Relaxed structures from a DFT study of the aqueous equilibrium [InF2(H2O)4]⁺ ⇌ [InF2(OH)(H2O)3] + H⁺

They can include metastable forms and fragments. Learned potentials proposed many of the starting structures.

A dissolved species (2 F, 8 H, 1 In and 4 O atoms, charge +1, singlet), relaxed in B3LYP-D4 in a continuum of water:
15
pbc="F F F"
In -0.041 -0.123 0.039
F 1.643 -0.951 -0.74
F -1.732 0.69 0.816
O 0.231 -1.357 1.902
O -1.255 -1.82 -0.802
O 1.188 1.53 0.96
O -0.332 1.053 -1.863
H -0.18 -0.981 2.7
H 1.16 -1.526 2.138
H -2.184 -1.6 -0.988
H -0.903 -2.2 -1.626
H 2.002 1.746 0.472
H 0.713 2.372 1.069
H 0.494 1.273 -2.328
H -0.805 1.895 -1.749

A dissolved species (2 F, 10 H, 1 In and 5 O atoms, charge +1, singlet), relaxed in B3LYP-D4 in a continuum of water:
18
pbc="F F F"
In -0.112 0.007 0.004
F -0.429 1.595 1.222
F 0.347 -1.57 -1.187
O 1.484 -0.839 1.539
O -1.162 -1.448 1.485
O -0.456 1.366 -1.857
O 1.931 1.065 -0.58
O -2.391 -0.084 -0.488
H -1.943 -1.087 1.936
H 2.42 1.372 0.202
H -2.692 0.482 -1.218
H 0.386 1.787 -2.101
H 1.803 -0.155 2.152
H -0.54 -1.702 2.187
H 2.281 -1.172 1.095
H -0.752 0.892 -2.652
H 2.542 0.464 -1.039
H -2.715 -0.975 -0.699

A dissolved species (2 F, 8 H, 1 In and 4 O atoms, charge +1, singlet), relaxed in B3LYP-D4 in a continuum of water:
15
pbc="F F F"
In -0.033 0.014 0.085
F 1.754 0.729 0.739
F -1.821 -0.705 -0.561
O -0.647 2.112 -0.456
O 0.574 -2.059 0.722
O -0.889 0.296 2.145
O 0.832 -0.261 -1.976
H 0.072 2.667 -0.803
H -1.364 2.168 -1.112
H 1.532 -2.226 0.694
H 0.165 -2.778 0.21
H -0.528 1.058 2.63
H -1.856 0.399 2.171
H 0.42 -0.972 -2.498
H 1.788 -0.442 -1.991

A dissolved species (2 F, 8 H, 1 In and 4 O atoms, charge +1, singlet), relaxed in B3LYP-D4 in a continuum of water:
15
pbc="F F F"
In 0.382 -0.434 0.417
F 0.038 -1.098 2.315
F 2.153 -1.381 0.062
O 1.387 1.427 1.178
O -1.612 0.606 0.414
O -0.779 -2.118 -0.513
O 0.537 0.605 -1.569
H 1.263 2.208 0.61
H 1.111 1.701 2.07
H -1.586 1.528 0.104
H -2.045 0.631 1.285
H -0.277 -2.654 -1.152
H -1.589 -1.842 -0.976
H -0.258 0.528 -2.125
H 1.277 0.294 -2.119

A dissolved species (2 F, 6 H, 1 In and 3 O atoms, charge +1, singlet), relaxed in B3LYP-D4 in a continuum of water:
12
pbc="F F F"
In 0.406 0.528 -0.051
F 0.261 1.435 -1.834
F 1.543 0.985 1.538
O 1.974 -0.849 -0.822
O -1.266 1.762 0.754
O -0.853 -1.219 0.314
H 1.738 -1.333 -1.634
H 2.277 -1.52 -0.185
H -2.087 1.739 0.23
H -1.525 1.544 1.667
H -1.813 -1.068 0.247
H -0.654 -2.005 -0.225

A dissolved species (2 F, 8 H, 1 In and 4 O atoms, charge +1, singlet), relaxed in B3LYP-D4 in a continuum of water:
15
pbc="F F F"
In -0.04 -0.121 0.039
F 1.649 -0.939 -0.739
F -1.736 0.677 0.821
O 0.234 -1.359 1.9
O -1.244 -1.824 -0.807
O 1.191 1.53 0.958
O -0.34 1.055 -1.859
H -0.172 -0.981 2.7
H 1.162 -1.535 2.134
H -2.162 -1.597 -1.037
H -0.863 -2.227 -1.607
H 1.956 1.804 0.423
H 0.694 2.345 1.144
H 0.484 1.274 -2.327
H -0.812 1.898 -1.743

A dissolved species (2 F, 8 H, 1 In and 4 O atoms, charge +1, singlet), relaxed in B3LYP-D4 in a continuum of water:
15
pbc="F F F"
In -0.052 -0.114 0.044
F 1.624 -0.949 -0.743
F -1.739 0.699 0.83
O 0.23 -1.35 1.905
O -1.275 -1.809 -0.792
O 1.165 1.542 0.969
O -0.363 1.062 -1.853
H -0.163 -0.966 2.708
H 1.159 -1.536 2.128
H -2.188 -1.57 -1.031
H -0.896 -2.228 -1.584
H 2.062 1.635 0.603
H 0.761 2.425 0.906
H 0.45 1.223 -2.364
H -0.774 1.935 -1.727

A dissolved species (2 F, 10 H, 1 In and 5 O atoms, charge +1, singlet), relaxed in B3LYP-D4 in a continuum of water:
18
pbc="F F F"
In -0.104 0 -0.001
F -0.427 1.591 1.213
F 0.352 -1.572 -1.199
O 1.498 -0.859 1.503
O -1.166 -1.448 1.483
O -0.448 1.356 -1.867
O 1.934 1.075 -0.595
O -2.383 -0.089 -0.492
H -1.934 -1.074 1.945
H 2.416 1.414 0.177
H -2.683 0.459 -1.237
H 0.399 1.768 -2.107
H 1.63 -0.283 2.275
H -0.563 -1.76 2.179
H 2.379 -0.952 1.103
H -0.744 0.882 -2.662
H 2.558 0.476 -1.041
H -2.716 -0.984 -0.675

A dissolved species with 12 outer waters (2 F, 32 H, 1 In and 16 O atoms, charge +1, singlet), relaxed in B3LYP-D4 in a continuum of water:
51
pbc="F F F"
In 0.148 -0.573 -0.013
F 2.235 -1.01 -0.271
F -1.861 -0.125 0.407
O 0.173 -1.628 1.911
O -0.214 -2.514 -0.927
O 0.682 1.416 0.772
O 0.007 0.396 -1.972
H -0.204 -1.13 2.698
H 1.091 -1.924 2.149
H -1.109 -2.945 -0.784
H 0.001 -2.57 -1.903
H 1.613 1.66 0.548
H 0.517 1.65 1.729
H 0.892 0.673 -2.355
H -0.549 1.23 -1.959
O 0.076 2.148 3.257
H -0.652 2.814 3.107
H 0.757 2.595 3.782
O 0.559 -2.673 -3.472
H 0.104 -2.032 -4.04
H 1.467 -2.303 -3.341
O -0.885 -0.301 3.927
H -0.536 0.617 3.806
H -0.567 -0.588 4.797
O 2.782 -2.337 2.023
H 3.349 -1.825 2.619
H 2.819 -1.864 1.162
O -4.048 -1.386 -0.43
H -4.275 -1.048 -1.309
H -3.261 -0.86 -0.149
O -1.991 3.745 2.663
H -1.736 4.635 2.376
H -2.3 3.286 1.842
O -2.765 2.352 0.43
H -3.729 2.314 0.333
H -2.467 1.41 0.493
O -1.398 2.657 -1.94
H -2.021 2.722 -2.68
H -1.961 2.637 -1.127
O 2.382 1.134 -2.955
H 2.75 0.23 -3.068
H 2.794 1.452 -2.125
O -2.564 -3.665 -0.512
H -2.818 -4.246 -1.245
H -3.203 -2.907 -0.541
O 2.971 -1.579 -2.773
H 2.8 -1.476 -1.807
H 3.808 -2.06 -2.852
O 3.194 1.513 -0.259
H 4.025 1.748 0.179
H 3.119 0.535 -0.2

A dissolved species with 12 outer waters (2 F, 34 H, 1 In and 17 O atoms, charge +1, singlet), relaxed in B3LYP-D4 in a continuum of water:
54
pbc="F F F"
In -0.457 0.315 0.691
F -0.918 2.303 1.124
F -0.155 -1.689 0.157
O 0.789 0.335 2.602
O -1.75 -0.504 2.405
O -0.492 0.98 -1.461
O 1.8 0.562 0.077
O -2.705 0.102 0
H -2.636 -0.71 2.068
H 2.279 1.218 0.635
H -3.015 0.688 -0.736
H 0.379 1.098 -1.906
H 1.517 1.001 2.56
H -1.398 -1.349 2.812
H 1.236 -0.543 2.729
H -1.015 0.394 -2.066
H 2.015 0.757 -0.86
H -2.829 -0.81 -0.346
O -2.012 -0.515 -3.162
H -2.259 -1.258 -2.568
H -2.693 0.172 -3.016
O -2.307 3.709 -0.737
H -1.784 3.21 -0.069
H -1.648 4.195 -1.257
O -2.377 -2.388 -1.142
H -1.515 -2.358 -0.666
H -2.748 -3.271 -0.996
O 2.992 -3.448 0.843
H 3.953 -3.33 0.795
H 2.651 -3.102 -0.015
O -0.733 -2.752 3.407
H 0.239 -2.611 3.296
H -0.87 -2.857 4.361
O 0.804 4.187 1.904
H 0.897 4.818 1.174
H 0.129 3.535 1.597
O 2.662 2.241 2.035
H 2.114 3.07 2.02
H 3.494 2.45 2.483
O 1.892 -2.114 2.939
H 2.51 -2.207 3.679
H 2.315 -2.579 2.168
O -3.528 1.676 -2.084
H -4.482 1.849 -2.096
H -3.113 2.49 -1.697
O 1.962 0.935 -2.664
H 1.627 0.214 -3.257
H 2.232 1.671 -3.235
O 1.835 -2.301 -1.458
H 1.08 -2.032 -0.878
H 2.408 -1.518 -1.478
O 0.766 -1.199 -3.879
H -0.171 -0.974 -3.719
H 1.028 -1.754 -3.113

A dissolved species (2 F, 7 H, 1 In and 4 O atoms, singlet), relaxed in B3LYP-D4 in a continuum of water:
14
pbc="F F F"
In 0.45 -0.257 -0.241
F 1.627 1.422 -0.347
F 1.951 -1.519 -0.918
O -1.076 -1.63 0.015
O 1.174 -0.466 1.937
O -1.146 1.282 0.462
O -0.205 0.228 -2.397
H 1.408 0.373 2.368
H -0.233 1.178 -2.601
H -0.739 -2.514 -0.194
H -0.789 2.012 0.995
H 0.514 -0.882 2.518
H -1.842 0.879 1.008
H -1.094 -0.107 -2.605

A dissolved species (2 F, 5 H, 1 In and 3 O atoms, singlet), relaxed in B3LYP-D4 in a continuum of water:
11
pbc="F F F"
In -0.02 -0.005 0.134
F -0.689 0.89 1.83
F 1.999 0.21 -0.004
O -1.109 -1.061 -1.226
O -0.367 2.005 -0.915
O 0.215 -1.918 1.361
H -1.422 -0.461 -1.92
H 0.009 2.051 -1.811
H 0.003 2.769 -0.439
H 0.793 -1.819 2.137
H 0.587 -2.661 0.855

A dissolved species (2 F, 5 H, 1 In and 3 O atoms, singlet), relaxed in B3LYP-D4 in a continuum of water:
11
pbc="F F F"
In -0.008 0.152 -0.137
F -1.492 1.015 0.951
F 0.019 0.996 -1.985
O -1.512 -1.401 -0.903
O 1.329 -1.224 0.555
O 1.477 1.776 0.497
H -2.393 -1.327 -0.497
H 0.938 -2.109 0.499
H 1.172 2.683 0.321
H 1.698 1.757 1.444
H -1.228 -2.318 -0.745

A dissolved species (2 F, 7 H, 1 In and 4 O atoms, singlet), relaxed in B3LYP-D4 in a continuum of water:
14
pbc="F F F"
In 0.146 0.797 -0.338
F -1.478 2.018 -0.727
F 1.311 1.331 -1.957
O 1.176 1.841 1.132
O -1.238 -0.321 1.141
O -0.827 -0.698 -1.78
O 1.514 -1.029 0.025
H 0.629 1.891 1.931
H -1.97 0.231 1.464
H -0.771 -0.625 1.938
H -0.198 -1.13 -2.383
H -1.299 -1.422 -1.334
H 1.057 -1.887 -0.006
H 1.948 -0.997 0.894

A dissolved species (2 F, 9 H, 1 In and 5 O atoms, singlet), relaxed in B3LYP-D4 in a continuum of water:
17
pbc="F F F"
In -0.365 -0.094 -0.115
F -1.834 1.124 0.615
F -1.701 -1.316 -1.243
O 1.415 -1.036 -0.572
O -1.206 -1.847 1.297
O 0.921 1.951 -0.214
O 0.615 0.159 2.081
O -0.67 0.908 -2.271
H 1.238 -1.741 -1.213
H -0.516 -2.409 1.685
H -1.629 -2.386 0.605
H 1.869 1.738 -0.243
H 0.815 2.487 0.589
H 0.397 1.015 2.485
H 1.584 0.156 2.018
H 0.151 1.114 -2.746
H -1.083 0.174 -2.758

A dissolved species with 12 outer waters (2 F, 31 H, 1 In and 16 O atoms, singlet), relaxed in B3LYP-D4 in a continuum of water:
50
pbc="F F F"
In 0.799 0.39 -0.722
F 2.553 1.446 -1.127
F 1.563 -1.244 -1.849
O -1.028 -0.56 -0.29
O 1.794 -0.201 1.187
O 0.016 2.177 0.45
O -0.02 1.324 -2.584
H 2.565 -0.833 1.128
H -0.687 2.012 -2.32
H -0.895 -1.489 -0.024
H 0.708 2.72 0.928
H 1.179 -0.576 1.867
H -0.594 1.816 1.145
H -0.539 0.674 -3.14
O 1.864 3.632 1.702
H 1.777 3.555 2.665
H 2.723 3.187 1.48
O -4.337 1.238 1.377
H -4.073 1.02 0.45
H -4.554 2.183 1.36
O 0 -1.197 2.983
H 0.199 -1.258 3.929
H -0.707 -0.515 2.879
O -0.285 -2.661 -3.141
H 0.413 -2.172 -2.641
H -0.811 -3.106 -2.46
O -3.274 0.582 -1.073
H -2.455 0.047 -0.852
H -3.734 0.107 -1.781
O 3.781 -1.984 1.008
H 4.009 -2.365 1.869
H 3.202 -2.659 0.563
O 1.989 -3.463 -0.384
H 1.168 -3.443 0.158
H 1.873 -2.697 -0.99
O -1.664 0.68 1.978
H -2.616 0.927 1.956
H -1.528 0.145 1.141
O -1.893 2.965 -1.499
H -1.316 2.936 -0.709
H -2.495 2.194 -1.379
O -0.387 -3.086 1.007
H -0.278 -2.542 1.821
H -1.012 -3.788 1.24
O -1.466 -0.388 -4.05
H -2.371 -0.326 -3.707
H -1.133 -1.271 -3.743
O 4.084 2.338 0.793
H 3.557 1.938 0.053
H 4.337 1.588 1.353

A dissolved species with 12 outer waters (2 F, 33 H, 1 In and 17 O atoms, singlet), relaxed in B3LYP-D4 in a continuum of water:
53
pbc="F F F"
In 0.052 1.114 -0.336
F 1.013 0.248 -2.075
F -0.279 2.789 -1.509
O 0.424 -0.419 1.06
O -2.026 1.53 0.572
O 2.395 1.587 -0.194
O 0.501 2.733 1.393
O -1.567 -0.159 -1.483
H 1.331 -0.746 0.926
H -2.383 0.837 1.2
H -2.109 2.401 1.02
H 2.844 0.718 -0.045
H 2.534 2.1 0.618
H 0.565 2.206 2.225
H -0.27 3.332 1.527
H -2.422 -0.103 -1.03
H -1.335 -1.126 -1.503
O -0.659 -4.766 -3.242
H -0.666 -5.649 -2.841
H -0.832 -4.142 -2.496
O -0.842 -2.782 -1.349
H -1.053 -2.847 -0.388
H 0.137 -2.629 -1.383
O 3.23 -0.976 0.268
H 4.111 -1.295 0.514
H 2.915 -1.555 -0.468
O 1.81 -2.194 -1.694
H 1.54 -1.28 -1.972
H 1.961 -2.721 -2.513
O -3.012 -0.354 2.188
H -2.487 -1.149 1.94
H -2.679 -0.099 3.082
O -1.922 0.52 4.568
H -0.999 0.615 4.223
H -1.865 -0.154 5.263
O -1.577 5.024 -1.034
H -2.379 5.028 -1.577
H -1.105 4.184 -1.271
O -1.295 -2.371 1.333
H -0.983 -2.987 2.012
H -0.586 -1.656 1.258
O 0.508 0.83 3.373
H 1.32 0.61 3.853
H 0.506 0.258 2.542
O 2.799 1.587 -3.502
H 3.336 2.073 -2.859
H 2.134 1.107 -2.949
O 1.867 -3.845 -3.911
H 0.993 -4.263 -3.712
H 2.509 -4.57 -3.87
O -1.861 4.115 1.485
H -1.871 4.599 0.618
H -2.266 4.694 2.147
